Relaxed structures: In0.3125Ga0.6875As0.375Sb0.625/In0.1875Al0.8125As0.25Sb0.75 on InAs(001)

Each layer is strained to the substrate's lattice, and an alloy is one quasirandom cell.

A superlattice of the two layers (Al19As17Ga18In11Sb31), relaxed in r2SCAN:
96
Lattice="8.6069 0 0 0 8.6069 0 0 0 36.54" pbc="T T T"
Ga 0.11 0.118 0.728
Ga 0.129 4.181 0.735
Ga 4.193 0.065 0.773
Ga 4.163 4.236 0.783
Sb 6.455 0.042 2.176
As 2.148 0.136 2.178
As 2.155 4.164 2.223
Sb 6.434 4.267 2.19
In 2.208 6.475 3.593
Ga 2.173 2.125 3.687
Ga 6.373 6.475 3.655
Ga 6.437 2.137 3.778
As 0.014 2.147 5.046
As 4.297 2.064 5.129
As 4.391 6.552 5.126
Sb 8.502 6.449 5.158
In 4.343 4.314 6.591
Ga 4.346 8.605 6.584
In 8.574 0.128 6.728
In 8.565 4.165 6.734
Sb 2.282 8.554 8.242
Sb 2.191 4.369 8.343
Sb 6.328 0.047 8.385
Sb 6.404 4.26 8.49
Ga 2.174 6.488 9.873
Ga 6.433 6.483 9.936
In 2.267 2.131 9.97
Ga 6.308 2.126 10.046
Sb 8.527 2.133 11.516
Sb 0.033 6.483 11.457
Sb 4.272 6.467 11.482
As 4.359 2.144 11.552
Ga 4.25 4.199 12.935
Ga 4.244 0.109 12.961
Ga 0.057 4.308 13.025
Ga 0.07 0.003 13.059
As 2.195 4.197 14.336
As 2.19 0.121 14.375
Sb 6.421 0.01 14.51
Sb 6.405 4.313 14.511
Ga 2.174 2.173 15.821
In 2.277 6.451 15.775
Ga 6.288 6.478 16.038
Ga 6.435 2.152 16.054
As 4.223 2.135 17.343
As 0.077 2.214 17.251
Sb 8.571 6.389 17.347
As 4.3 6.485 17.516
Al 4.265 4.248 18.715
Al 4.182 0.071 18.837
Al 0.051 4.162 18.762
In 0.133 0.115 18.869
Sb 6.45 4.149 20.232
Sb 6.377 0.138 20.35
Sb 2.173 4.282 20.356
As 2.26 0.048 20.458
Al 2.192 6.549 21.816
Al 2.115 2.09 21.911
In 6.431 6.414 21.852
Al 6.535 2.181 22.003
As 0.039 2.222 23.343
Sb 0.103 6.384 23.44
Sb 4.3 2.151 23.469
Sb 4.215 6.466 23.549
Al 0.038 4.16 24.928
In 0.013 0.119 24.977
Al 4.284 4.27 25.047
Al 4.298 0.041 25.072
Sb 2.141 4.226 26.586
Sb 6.478 4.242 26.558
Sb 2.217 0.06 26.694
Sb 6.397 0.055 26.674
Al 2.174 6.417 28.087
Al 6.435 6.431 28.096
Al 2.171 2.179 28.286
Al 6.43 2.172 28.287
As 0.013 2.217 29.573
Sb 0.008 6.376 29.59
As 4.279 2.146 29.686
Sb 4.295 6.451 29.716
Al 0.014 4.177 31.07
Al 4.294 4.16 31.142
In 0.08 0.087 31.162
Al 4.2 0.136 31.2
As 2.222 0.061 32.741
Sb 6.383 0.118 32.735
Sb 6.489 4.16 32.651
Sb 2.125 4.262 32.682
Al 2.166 6.559 34.098
Al 2.064 2.07 34.229
In 6.445 6.42 34.288
Al 6.59 2.16 34.388
Sb 4.273 2.155 35.726
As 0.074 2.136 35.768
Sb 0.155 6.464 35.834
Sb 4.149 6.453 35.862
